Relaxed structures from a DFT study of a free-standing 0.27 nm thick (110) film of Rh (Fm-3m); 2 atomic layers

They can include metastable forms, forms that only their symmetry keeps from distorting, and reference structures, such as a clean host or a free molecule. Many lattices were held, and may come from another functional.

A film (2 Rh atoms), relaxed in PBEsol:
2
Lattice="2.6902 0 0 0 3.8045 0 0 0 16.3" pbc="T T F"
Rh 1.345 1.902 7.697
Rh 0 0 8.603

A film (2 Rh atoms), relaxed in r2SCAN:
2
Lattice="2.6902 0 0 0 3.8045 0 0 0 16.3" pbc="T T F"
Rh 1.345 1.902 7.689
Rh 0 0 8.611
